Relaxed crystal structures

TaO2Br (Cmcm), relaxed in r2SCAN+D4:
{"group": "Cmcm", "cell": {"a": 3.819, "b": 19.653, "c": 3.701}, "sites": [["Ta", "4c", 0, 0.0722, 0.25], ["O", "4c", 0, 0.5814, 0.25], ["O", "4c", 0, 0.9674, 0.25], ["Br", "4c", 0, 0.8234, 0.25]]}

ScZr2O5Br (Pmmn), relaxed in r2SCAN+D4:
{"group": "Pmmn", "origin": 2, "cell": {"a": 3.554, "b": 3.697, "c": 19.294}, "sites": [["Sc", "2a", 0.25, 0.25, 0.3202], ["Zr", "2a", 0.25, 0.25, 0.0664], ["Zr", "2a", 0.25, 0.25, 0.7979], ["O", "2b", 0.25, 0.75, 0.745], ["O", "2b", 0.25, 0.75, 0.8785], ["O", "2b", 0.25, 0.75, 0.0138], ["O", "2b", 0.25, 0.75, 0.1468], ["O", "2b", 0.25, 0.75, 0.2807], ["Br", "2b", 0.25, 0.75, 0.5782]]}

ScZr2O5Br (Pmmn), no spin, relaxed in r2SCAN+D4:
{"group": "Pmmn", "origin": 2, "cell": {"a": 3.591, "b": 3.592, "c": 18.659}, "sites": [["Sc", "2a", 0.25, 0.25, 0.1701], ["Zr", "2a", 0.25, 0.25, 0.4313], ["Zr", "2a", 0.25, 0.25, 0.7059], ["O", "2b", 0.25, 0.75, 0.231], ["O", "2b", 0.25, 0.75, 0.3701], ["O", "2b", 0.25, 0.75, 0.5081], ["O", "2b", 0.25, 0.75, 0.6444], ["O", "2b", 0.25, 0.75, 0.7783], ["Br", "2a", 0.25, 0.25, 0.9181]]}

ScZr2O5Br (P21/m), relaxed in r2SCAN+D4:
{"group": "P2_1/m", "cell": {"a": 3.841, "b": 3.475, "c": 19.166, "beta": 90.13}, "sites": [["Sc", "2e", 0.2509, 0.25, 0.3184], ["Zr", "2e", 0.2502, 0.25, 0.0637], ["Zr", "2e", 0.249, 0.25, 0.7956], ["O", "2e", 0.7398, 0.25, 0.7463], ["O", "2e", 0.5904, 0.25, 0.8843], ["O", "2e", 0.761, 0.25, 0.014], ["O", "2e", 0.9105, 0.25, 0.1522], ["O", "2e", 0.749, 0.25, 0.2819], ["Br", "2e", 0.751, 0.25, 0.5781]]}

ScZr2O5Br (P21/m), relaxed in HSE06+D3:
{"group": "P2_1/m", "cell": {"a": 3.811, "b": 3.448, "c": 18.858, "beta": 90.14}, "sites": [["Sc", "2e", 0.2519, 0.25, 0.3212], ["Zr", "2e", 0.2513, 0.25, 0.0641], ["Zr", "2e", 0.2475, 0.25, 0.794], ["O", "2e", 0.7388, 0.25, 0.744], ["O", "2e", 0.5902, 0.25, 0.8832], ["O", "2e", 0.7611, 0.25, 0.0138], ["O", "2e", 0.9105, 0.25, 0.1531], ["O", "2e", 0.75, 0.25, 0.284], ["Br", "2e", 0.751, 0.25, 0.5741]]}

ScSbO3 (R-3), relaxed in r2SCAN+D4:
{"group": "R-3", "cell": {"a": 5.273, "c": 20.161}, "sites": [["Sc", "6c", 0, 0, 0.3332], ["Sb", "6c", 0, 0, 0.1026], ["O", "18f", 0.3288, -0.0006, 0.0559]]}

Sc3SbO6 (P-3), relaxed in r2SCAN+D4:
{"group": "P-3", "cell": {"a": 5.3, "c": 11.409}, "sites": [["Sc", "2d", "1/3", "2/3", 0.0325], ["Sc", "2c", 0, 0, 0.1888], ["Sc", "2d", "1/3", "2/3", 0.7727], ["Sb", "2d", "1/3", "2/3", 0.3888], ["O", "6g", 0.9615, 0.323, 0.1023], ["O", "6g", 0.0188, 0.6825, 0.3042]]}

Sc3AsO6 (P-3), relaxed in r2SCAN+D4:
{"group": "P-3", "cell": {"a": 5.267, "c": 10.734}, "sites": [["Sc", "2d", "1/3", "2/3", 0.0355], ["Sc", "2c", 0, 0, 0.1991], ["Sc", "2d", "1/3", "2/3", 0.757], ["As", "2d", "1/3", "2/3", 0.3956], ["O", "6g", 0.9571, 0.319, 0.1079], ["O", "6g", 0.0402, 0.6837, 0.3182]]}

ScAsO4 (I41/amd), relaxed in r2SCAN+D4:
{"group": "I4_1/amd", "origin": 2, "cell": {"a": 6.702, "c": 6.111}, "sites": [["Sc", "4a", 0, 0.75, 0.125], ["As", "4b", 0, 0.25, 0.375], ["O", "16h", 0, 0.0627, 0.1918]]}

Sc2O3 (R-3c), relaxed in r2SCAN+D4:
{"group": "R-3c", "cell": {"a": 5.321, "c": 14.171}, "sites": [["Sc", "12c", 0, 0, 0.356], ["O", "18e", 0.2991, 0, 0.25]]}

Sc3AsO6 (I213), relaxed in r2SCAN+D4:
{"group": "I2_13", "cell": {"a": 9.913}, "sites": [["As", "8a", 0.2533, 0.2533, 0.2533], ["Sc", "12b", 0.9672, 0, 0.25], ["Sc", "12b", 0.466, 0, 0.25], ["O", "24c", 0.3798, 0.1735, 0.3681], ["O", "24c", 0.0968, 0.3722, 0.0985]]}

Sc3AsO6 (P-3), relaxed in r2SCAN+D4:
{"group": "P-3", "cell": {"a": 5.254, "c": 21.784}, "sites": [["Sc", "2d", "1/3", "2/3", 0.0148], ["Sc", "2c", 0, 0, 0.0934], ["Sc", "2d", "1/3", "2/3", 0.8752], ["Sc", "2c", 0, 0, 0.2295], ["Sc", "2d", "1/3", "2/3", 0.2087], ["Sc", "2d", "1/3", "2/3", 0.5005], ["As", "2d", "1/3", "2/3", 0.6944], ["As", "2c", 0, 0, 0.4133], ["O", "6g", 0.964, 0.3327, 0.0545], ["O", "6g", 0.6928, -0.0135, 0.163], ["O", "6g", 0.9776, 0.3487, 0.2674], ["O", "6g", 0.6885, -0.0017, 0.4497]]}

ScZr2O5Br (P21/c), relaxed in r2SCAN+D4:
{"group": "P2_1/c", "cell": {"a": 18.631, "b": 5.21, "c": 5.228, "beta": 96.78}, "sites": [["Sc", "4e", 0.3291, 0.9774, 0.7385], ["Zr", "4e", 0.0618, 0.9614, 0.7814], ["Zr", "4e", 0.2139, 0.0361, 0.177], ["O", "4e", 0.9863, 0.7582, 0.485], ["O", "4e", 0.1171, 0.6525, 0.653], ["O", "4e", 0.1583, 0.3498, 0.3049], ["O", "4e", 0.2665, 0.751, 0.4475], ["O", "4e", 0.2857, 0.2394, 0.4693], ["Br", "4e", 0.4198, 0.5313, 0.7205]]}

ScZr2O5Br (Pmn21), relaxed in r2SCAN+D4:
{"group": "Pmn2_1", "cell": {"a": 3.474, "b": 19.201, "c": 3.833}, "sites": [["Sc", "2a", 0, 0.3187, 0.25], ["Zr", "2a", 0, 0.0639, 0.2542], ["Zr", "2a", 0, 0.7954, 0.2513], ["O", "2a", 0, 0.746, 0.7598], ["O", "2a", 0, 0.8838, 0.9051], ["O", "2a", 0, 0.0146, 0.7621], ["O", "2a", 0, 0.1524, 0.9069], ["O", "2a", 0, 0.2822, 0.7486], ["Br", "2a", 0, 0.578, 0.7471]]}
